Relaxed structures from a DFT study of antisite disorder in Al3Nb (I4/mmm); D022 structure, long-range order parameter 0.00, where 1 is ordered and 0 random

They can include metastable forms, forms that only their symmetry keeps from distorting, and reference structures, such as a clean host or a free molecule. Many lattices were held, and may come from another functional. Learned potentials proposed many of the starting structures, and made any amorphous part.

A periodic cell (144 Al and 48 Nb atoms), relaxed in PBEsol with the lattice free:
192
Lattice="-8.0942 8.0801 -7.9348 4.0125 12.151 7.9936 12.1807 4.0071 -8.0025" pbc="T T T"
Al 2.171 11.999 -13.852
Al 4.175 14.121 -13.944
Al 0.084 11.995 -11.955
Al 8.174 8.02 -11.907
Al 2.145 10.06 -11.888
Al 6.11 10.098 -11.878
Al 4.157 12.126 -11.875
Al 2.236 14.135 -11.884
Al 6.165 14.226 -11.881
Al 6.102 18.081 -11.886
Al 4.126 16.127 -11.832
Al 0.005 10.121 -9.966
Nb 2.073 7.978 -9.936
Al 6.188 7.964 -9.875
Al 4.059 10.081 -9.875
Al 8.121 10.12 -9.946
Al 2.057 12.092 -9.9
Al 6.098 12.147 -9.885
Al 8.136 14.128 -9.901
Al 4.163 14.184 -9.858
Al 2.06 16.171 -9.894
Nb 4.072 18.201 -9.911
Al 6.097 20.178 -9.878
Nb 6.199 16.194 -9.811
Nb -2.099 10.171 -8.11
Al 10.21 5.921 -7.989
Nb -4.129 8.126 -8.041
Nb -0.096 8.107 -8.022
Al 1.962 10.078 -7.994
Nb -0.032 12.177 -7.98
Nb 2.014 14.139 -7.975
Al 4.088 16.16 -7.958
Al 1.897 6.059 -7.942
Al 4.067 7.969 -7.941
Al 6.187 10.147 -7.902
Al 10.087 10.098 -7.937
Al 4.087 12.203 -7.938
Al 8.164 12.155 -7.852
Al 10.126 14.098 -7.877
Al 6.233 14.239 -7.851
Al 2.032 18.145 -7.943
Al 6.142 18.218 -7.922
Al 4.045 20.209 -7.881
Al 8.118 20.218 -7.946
Al 6.119 22.228 -7.899
Nb 6.186 5.956 -7.798
Al 8.161 8.02 -7.828
Nb 8.285 16.202 -7.832
Al 4.007 10.184 -6.053
Al 6.092 3.966 -6.004
Al -6.065 8.031 -5.973
Al -2.138 8.107 -6.042
Al 1.86 8.121 -5.995
Al 10.217 8.07 -5.952
Al 12.198 10.077 -6.022
Nb -4.163 10.173 -6.026
Al -0.102 10.157 -6.019
Al -2.116 12.156 -6.031
Al 1.966 12.157 -6.007
Al -0.116 14.151 -5.952
Al 4.05 14.247 -6.022
Al 1.898 16.107 -5.997
Al 4.06 22.128 -5.973
Al 8.193 22.162 -5.952
Nb 8.407 5.93 -5.888
Nb 3.866 6.031 -5.89
Al -4.102 6.081 -5.949
Nb -0.083 6.074 -5.913
Nb 6.05 8.149 -5.943
Al 8.145 10.105 -5.853
Al 6.123 12.222 -5.924
Al 10.157 12.161 -5.85
Al 10.231 16.103 -5.857
Nb 6.087 16.317 -5.902
Nb -0.039 18.096 -5.941
Al 4.071 18.222 -5.935
Al 8.17 18.217 -5.882
Nb 6.157 20.16 -5.892
Al 10.193 20.229 -5.899
Nb 8.183 14.18 -5.808
Nb 6.152 5.881 -4.153
Al 4.004 3.946 -4.087
Al 8.211 8.037 -4.082
Nb 3.944 8.181 -4.111
Al 3.988 12.218 -4.052
Al -0.053 4.043 -3.987
Al 1.883 6.079 -4.001
Al -2.102 6.172 -3.96
Al -0.123 8.12 -3.965
Nb 10.275 10.037 -3.97
Al -2.106 10.077 -4
Al 1.933 10.15 -4.044
Al 6.012 10.176 -4.005
Al -0.125 12.145 -3.977
Nb 12.301 12.058 -3.99
Nb -4.029 12.162 -3.967
Al 1.95 14.09 -3.955
Al 6.11 14.23 -3.986
Al 4.037 16.167 -4.018
Al 2.057 18.137 -4.005
Nb -4.159 8.139 -3.947
Nb 8.111 12.143 -3.865
Al 10.267 14.143 -3.946
Nb -2.119 14.239 -3.93
Al -0.001 16.121 -3.897
Al 8.083 16.205 -3.913
Al 12.189 16.163 -3.888
Nb -2.114 18.026 -3.927
Al 6.12 18.19 -3.89
Al 10.169 18.188 -3.934
Nb 8.217 20.223 -3.861
Nb 4.025 20.25 -3.925
Al 4.023 1.948 -2.184
Nb 3.948 6.094 -2.214
Al 6.026 7.963 -2.178
Al 1.969 4.091 -2.052
Al 6.045 4.072 -2.094
Al 8.069 6.019 -2.088
Al 8.114 10.048 -2.104
Al 4.017 10.162 -2.086
Nb 5.969 12.24 -2.078
Al 1.949 20.246 -2.063
Al -0.044 2.039 -2.014
Al -0.099 6.099 -1.97
Al 2.087 8.217 -1.999
Al 1.882 12.036 -1.995
Al 4.012 14.121 -1.972
Nb 8.212 14.203 -2.048
Nb 2.154 16.064 -1.996
Nb 14.265 16.142 -2.016
Al -0.015 18.16 -2.047
Al 3.937 18.217 -1.988
Al -2.055 4.059 -1.94
Nb -2.068 8.129 -1.918
Al 0 10.062 -1.895
Nb -1.97 12.002 -1.929
Al 10.198 12.128 -1.948
Al -3.963 14.116 -1.877
Al -0.03 14.115 -1.941
Al 12.149 14.147 -1.919
Al -2.035 16.096 -1.937
Nb 5.929 16.151 -1.947
Al 10.165 16.189 -1.869
Al 8.126 18.137 -1.857
Al 12.194 18.13 -1.881
Al -4.075 18.191 -1.936
Al 4.019 4.062 -0.166
Al 5.945 6.069 -0.174
Al 6.108 10.053 -0.202
Al 2.001 2.041 -0.11
Al 2.006 6.104 -0.081
Nb 8 8.035 -0.118
Al 4.04 8.079 -0.089
Nb 8.082 12.004 -0.074
Al 0.048 16.143 -0.052
Nb -1.985 18.08 -0.071
Al -0.013 4.078 -0.043
Al 0.045 8.11 -0.01
Nb 2.113 10.155 0.043
Al 4.115 12.08 -0.026
Al 1.981 14.111 0.008
Al 6.151 14.113 -0.028
Al 3.922 16.255 0.043
Nb 1.854 18.198 -0.036
Al -4.019 20.16 0.043
Nb 0.007 12.085 0.127
Nb 10.104 14.18 0.11
Al 12.234 16.122 0.057
Al 8.05 16.189 0.05
Al -1.928 14.103 0.159
Al 2.044 8.074 1.93
Al 6.06 8.057 1.938
Al 4.023 14.087 1.913
Al 8.017 14.124 1.942
Nb 5.928 16.104 1.889
Al 2.036 4.121 1.958
Al 4.027 6.126 1.954
Al 0.071 10.043 2.04
Al 4.025 10.068 2.018
Al 6.069 11.979 1.973
Al 2.046 12.118 2.018
Al 10.017 12.088 2.011
Al 1.932 16.245 2.05
Al 0.058 14.155 2.058
Al 3.994 12.079 3.949
Al 8.004 12.084 3.93
Al 5.959 14.2 3.944
Nb 10.114 14.172 3.901
Al 3.966 8.084 4.009
Al 2.018 14.148 4.034
Al 1.937 10.127 4.133
Nb 5.902 12.215 5.865

A periodic cell (144 Al and 48 Nb atoms), relaxed in PBEsol with the lattice free:
192
Lattice="14.1042 -2.0824 -4.0073 -2.0511 6.071 -12.0562 5.9892 14.1352 4.0312" pbc="T T T"
Al 10.054 4.089 -14.022
Al 12.157 5.942 -14.036
Al 7.918 6.104 -14.043
Al 10.01 7.975 -13.986
Al 12.14 3.934 -12.126
Nb 8.032 4.124 -12.118
Nb 2.073 5.919 -12.122
Nb 5.862 6.04 -12.092
Al 3.926 8.065 -12.11
Al 5.886 10.12 -12.051
Al 15.996 12.067 -12.082
Al 9.97 6.077 -11.961
Al 7.922 8.024 -11.99
Al 12.08 7.984 -12.019
Al 9.955 10.022 -12.015
Al 14.033 10.034 -12.027
Al 12.066 12.042 -12.035
Al 14.06 14.002 -12.004
Nb 16.03 16.118 -11.958
Al -0.008 5.923 -10.174
Al 12.023 2.025 -10.101
Al 6.026 4.007 -10.084
Al 12.088 5.938 -10.066
Al 1.973 7.972 -10.1
Nb 11.958 10.014 -10.12
Al 10.001 12.074 -10.062
Al 2.024 12.16 -10.053
Al 8.002 14.175 -10.066
Al 6.086 16.123 -10.071
Al 9.983 16.164 -10.064
Al 9.905 4.034 -10.007
Nb 3.981 6.041 -10.016
Nb 5.886 8.184 -10.037
Al 7.942 10.121 -9.989
Al 16.056 10.061 -10.015
Al 4.002 10.188 -9.998
Al 14.058 12.025 -9.999
Al 5.967 12.2 -10.028
Al 12.039 14.139 -10.016
Nb 16.09 14.052 -10.037
Al 4.014 14.278 -10.048
Al 14.083 16.098 -9.963
Al 11.973 18.126 -9.994
Al 9.981 8.057 -9.945
Al 14.01 8.098 -9.947
Nb 0.137 10.038 -9.927
Nb 7.91 6.117 -9.811
Nb 9.96 1.916 -8.11
Al 7.987 3.94 -8.073
Nb 12.01 3.925 -8.099
Al 0.006 4.024 -8.068
Al 10.106 6.005 -8.07
Al 12.014 12.115 -8.063
Al 14.122 14.037 -8.066
Al 10.021 14.115 -8.093
Nb 6.006 14.195 -8.051
Al 16.049 16.196 -8.097
Al 5.998 18.131 -8.111
Nb 14.094 1.968 -7.994
Al 3.92 4.074 -8.019
Al 14.087 5.907 -7.955
Al 2.015 6.033 -7.993
Al 5.883 6.081 -7.979
Al 0.015 8.046 -8.043
Al 3.959 8.099 -7.965
Al 8.003 8.18 -8.004
Al 5.996 10.071 -7.97
Nb 13.923 10.085 -7.971
Nb 10.071 10.165 -7.951
Nb 16.121 11.978 -8.013
Al 3.966 12.194 -8.043
Nb 7.967 12.162 -8.049
Al 3.962 16.142 -8.042
Al 8.038 16.088 -8.001
Al 12.096 16.135 -8.013
Al 10.005 18.07 -8.035
Al 12.003 8.1 -7.928
Al 1.984 10.133 -7.937
Al 3.989 2.007 -6.102
Al 8.039 2.002 -6.102
Al 5.984 3.995 -6.113
Al 10.075 4.004 -6.09
Nb -0.036 6.078 -6.126
Al 8.06 6.08 -6.12
Al 14.014 12.087 -6.055
Al 5.963 12.159 -6.085
Al 12.04 14.083 -6.053
Al 3.936 14.164 -6.111
Al 14.042 16.118 -6.121
Al 3.966 18.175 -6.065
Al 10.082 -0.047 -6.026
Al 12.02 1.981 -6.005
Nb 1.928 3.96 -6.01
Al 3.912 6.023 -5.958
Nb 12.06 6.015 -6.025
Al 1.911 8.086 -5.966
Al 10.076 8.088 -5.975
Al 16.062 10.014 -6.046
Al 3.995 10.123 -6.024
Nb 7.96 10.06 -5.97
Al 9.986 12.146 -6.044
Al 16.062 14.02 -6.037
Al 8.026 14.117 -6.042
Al 6.027 16.127 -6.029
Al 10.018 16.074 -6.043
Al 8.007 18.139 -6.031
Nb 14.116 0.092 -5.901
Nb 16.065 5.945 -5.889
Nb 14.073 8.005 -5.949
Al 6.01 8.085 -5.926
Al 12.109 10.068 -5.885
Nb 14.095 3.827 -5.819
Nb 8.028 4.053 -4.217
Al 6.046 2.029 -4.102
Al 3.939 4.005 -4.095
Nb 6.005 5.987 -4.07
Nb 2.021 10.142 -4.098
Nb 7.891 12.148 -4.054
Al 11.984 16.101 -4.075
Al 8.089 -0.054 -4.003
Al 12.04 -0.036 -4.008
Al 1.939 2.003 -3.975
Al 10.007 2.022 -4.037
Al 12.048 3.97 -3.979
Al 1.892 6.035 -3.97
Al 10.088 5.998 -3.993
Al 3.932 8.02 -4.018
Al 16.092 7.976 -3.957
Nb 10.036 10.209 -4.029
Al 16.102 12.044 -4.026
Al 4.035 12.129 -3.982
Al 14.138 14.012 -3.987
Nb 10.057 14.057 -4.043
Al 5.945 14.173 -4.004
Nb 18.009 14.195 -4.013
Al 3.947 16.143 -4.018
Al 8.024 16.141 -4.043
Al 14.014 5.952 -3.921
Nb 12.062 8.002 -3.943
Al 8.078 8.056 -3.934
Al 14.111 9.984 -3.913
Al 6.05 10.053 -3.917
Al 12.131 12.101 -3.939
Al 14.175 1.913 -3.813
Al 6.061 -0.045 -2.115
Al 10.024 3.947 -2.052
Nb 8.004 5.891 -2.07
Al 3.961 9.977 -2.07
Al 12.128 14.061 -2.077
Al 3.997 1.929 -2.006
Nb 7.98 2.09 -2.044
Nb 5.774 4.041 -2.031
Nb 16.117 5.925 -2.025
Al 12.082 5.972 -1.956
Al 4.003 6.16 -1.958
Al 6.035 8.047 -2.028
Nb 10.113 8.044 -1.99
Nb 18.098 8.15 -1.968
Al 8.053 10.127 -2.013
Al 12.08 10.117 -2.017
Nb 14.242 12.007 -1.986
Nb 18.026 11.995 -2.045
Al 6.042 12.113 -1.956
Al 9.906 12.195 -1.998
Nb 7.865 14.246 -2.026
Al 5.898 16.218 -1.971
Nb 13.994 3.911 -1.916
Al 2.031 4.027 -1.921
Al 14.095 7.932 -1.939
Al 16.109 10.036 -1.907
Nb 4.076 14.12 -1.861
Al 10.036 5.957 -0.065
Al 8.08 8.07 -0.123
Al 12.017 12.102 -0.1
Al 9.971 14.213 -0.106
Al 6.013 6.086 -0.018
Al 12.087 8.038 0.008
Al 14.132 10.029 0.034
Al 6.042 10.139 -0.016
Nb 10.063 10.106 -0.045
Al 4.018 12.071 -0.033
Al 20.012 12.093 -0.04
Al 8.022 12.211 -0.004
Al 2.053 1.959 0.057
Al 4.024 4.046 0.08
Al 2.01 6.007 0.106
Nb 4.079 8.139 0.06
Al 5.988 14.26 0.112
Nb 16.081 12.082 0.179
Al 10.016 12.096 1.925
Al 6.028 12.112 2.028
Al 8.005 14.173 2.088

A periodic cell (144 Al and 48 Nb atoms), relaxed in PBEsol with the lattice free:
192
Lattice="-2.0575 -14.05 -4.0624 14.084 -1.962 -4.0605 6.0086 -5.9831 12.1431" pbc="T T T"
Al 12.109 -13.997 -6.069
Al 10.135 -11.981 -6.079
Al 12.131 -9.954 -6.082
Nb 10.087 -16.143 -5.96
Al 8.169 -14.05 -6.043
Nb 8.04 -11.952 -4.194
Al 9.99 -5.962 -4.165
Al 7.963 -16.191 -4.124
Nb 12.2 -15.965 -4.093
Al 6.011 -14.025 -4.135
Al 10.053 -14.016 -4.089
Al 10.041 -9.927 -4.144
Al 8.004 -7.977 -4.135
Al 12.067 -7.937 -4.137
Al 14.053 -2.026 -4.056
Al 1.968 -14.13 -3.971
Al 3.936 -12.097 -4
Al 12.118 -12.006 -4.001
Nb 5.937 -9.941 -4.007
Al 12.101 -4 -4.045
Nb 14.102 -9.896 -3.899
Nb 9.873 -3.985 -2.265
Al 8.03 -13.919 -2.198
Nb 12.015 -17.914 -2.076
Nb 9.845 -16.054 -2.124
Al 6.002 -15.966 -2.071
Al 5.999 -12.031 -2.116
Al 10.029 -11.97 -2.147
Al 7.992 -10.004 -2.083
Al 11.977 -9.859 -2.067
Al 7.936 -5.962 -2.149
Al 12.015 -5.951 -2.107
Nb 4.012 -5.935 -2.083
Al 14.093 -15.996 -1.977
Al 0.087 -14.065 -1.976
Nb 12.014 -14.115 -2.012
Al 4.001 -14.01 -1.99
Al 1.966 -11.984 -1.968
Al 14.03 -12.027 -2.034
Al 3.991 -10.026 -1.965
Al 1.99 -7.98 -1.968
Al 5.959 -8.032 -1.998
Al 9.96 -7.946 -2.022
Al 14.072 -7.873 -1.968
Al 14.138 -4.061 -1.986
Nb 6.038 -3.845 -1.998
Al 8.005 -1.948 -2.031
Al 0.004 -9.957 -1.868
Al 12.021 -12 -0.151
Nb 13.944 -9.974 -0.152
Al 9.976 -18.027 -0.091
Al 6.025 -14.004 -0.052
Al 9.915 -14.038 -0.126
Al 7.964 -12.001 -0.058
Al 10.025 -9.979 -0.105
Al 7.951 -7.932 -0.06
Nb 9.924 -5.898 -0.089
Al 14.008 -18.031 0.014
Al 0.005 -16.053 -0.01
Al 7.959 -16.024 -0.047
Al 11.983 -16.032 -0.012
Nb 14.096 -13.953 0.024
Al 0.052 -12.045 0.049
Al 16.021 -11.909 -0.003
Al 5.983 -10.049 0.032
Al 4.021 -7.978 0.025
Al 16.074 -7.966 0.043
Nb 11.949 -7.868 -0.022
Al 2.092 -6.008 0.011
Al 14.138 -5.978 -0.015
Al 5.968 -5.947 -0.037
Nb 0.067 -4.094 0.029
Nb 12.074 -4.124 0.004
Al 4.047 -3.961 0.014
Al 7.974 -3.969 -0.036
Al 2.039 -2.051 0.041
Al 5.983 -1.969 0.028
Al 3.981 -16.038 0.108
Al 2.038 -14.023 0.057
Al 4.013 -12.017 0.059
Al 2.006 -9.949 0.12
Nb 7.979 -18.106 1.821
Nb 11.938 -13.938 1.813
Al 9.983 -16.065 1.938
Al 10.003 -11.932 1.869
Al 12.006 -9.927 1.889
Al 9.943 -7.963 1.853
Al 14.062 -8.01 1.903
Nb 13.988 -20.201 2.011
Al 15.899 -18.051 2.003
Al 6.021 -16.042 2.026
Al 14.062 -15.99 1.989
Al 7.995 -13.995 2.013
Nb 16.112 -13.896 2.025
Al 6.013 -12.016 2.047
Al 14.021 -11.887 1.954
Al 8.045 -9.973 2.022
Al 6.033 -8.037 2.05
Al 7.981 -6.033 1.989
Al 11.984 -5.948 1.989
Al 16.052 -5.876 2.044
Al 12.139 -18.11 2.1
Al 4.053 -14.051 2.102
Al 2.008 -12.049 2.075
Al 3.988 -9.998 2.146
Nb 16.066 -9.966 2.065
Nb 2.048 -7.906 2.116
Al 4.092 -6.045 2.065
Nb 2.166 -4.09 2.072
Al 6.01 -4.011 2.092
Nb 4.15 -1.998 2.147
Al 1.977 -16.05 2.151
Nb 9.822 -4.011 2.161
Nb 8.105 -16.092 3.948
Nb 13.827 -14.015 3.893
Nb 10.053 -13.926 3.874
Al 12.027 -11.918 3.919
Al 12.073 -7.91 3.943
Al 9.943 -18.123 4.034
Al 5.968 -17.957 4.042
Nb 11.856 -16.096 3.997
Al 16.053 -15.956 4.047
Al 8.054 -11.969 4.046
Al 16.006 -11.962 3.995
Nb 6.082 -10.014 4.035
Al 10.123 -9.92 3.972
Al 14.022 -9.928 4.017
Al 8.049 -8.004 4.024
Al 15.985 -7.978 4.01
Al 10.03 -6.026 3.977
Al 14.059 -5.906 4
Al 16.02 -20.081 4.062
Al 12.043 -20.027 4.099
Nb 2.014 -14.058 4.057
Al 6.081 -14.066 4.105
Al 4.046 -12.023 4.12
Al 4.042 -8.038 4.094
Al 6.012 -5.983 4.079
Al 18.056 -6.035 4.128
Al 4.017 -3.977 4.135
Al 7.932 -3.967 4.13
Nb 14.058 -17.968 4.163
Al 3.99 -15.988 4.226
Al 11.861 -14.064 6.014
Al 8.088 -14.034 5.978
Nb 16.077 -13.865 5.962
Al 13.908 -12.052 6.01
Al 10.113 -12.027 5.958
Al 18.104 -11.974 6.046
Al 8.105 -9.96 6.008
Nb 16.023 -9.972 6
Al 6.038 -7.974 6.006
Al 18.115 -8.009 5.99
Nb 10.132 -7.919 5.987
Nb 13.909 -7.903 6.001
Al 8 -5.985 6.004
Al 12.047 -5.933 6.035
Nb 9.917 -20.049 6.086
Al 7.944 -18.098 6.061
Al 4.001 -18.008 6.074
Al 11.965 -18.03 6.089
Nb 6.108 -16.046 6.122
Nb 14 -15.937 6.07
Al 3.996 -14.033 6.077
Nb 6.073 -11.999 6.147
Al 4.04 -9.978 6.058
Al 12.013 -9.996 6.077
Al 3.997 -6.021 6.125
Nb 9.845 -16.162 6.164
Al 5.947 -3.957 6.19
Al 8.104 -12.011 8.041
Al 13.877 -9.975 7.973
Al 10.137 -9.931 8.018
Nb 6.102 -5.994 8.036
Nb 9.906 -5.932 8.02
Al 4.046 -16.025 8.099
Al 9.94 -14.079 8.101
Al 6.01 -14.04 8.073
Nb 11.889 -12.138 8.109
Nb 4.046 -12.038 8.087
Al 5.981 -10.018 8.141
Al 4.008 -7.966 8.066
Al 8.037 -7.979 8.071
Al 16.068 -8.001 8.069
Al 12.03 -7.872 8.075
Al 5.98 -18.02 8.152
Al 7.924 -15.999 8.196
Al 7.994 -10.004 10.109
Nb 5.969 -8.049 10.099
Al 10.023 -7.943 10.1
Al 5.965 -12.046 10.155
Nb 8.038 -5.944 10.208
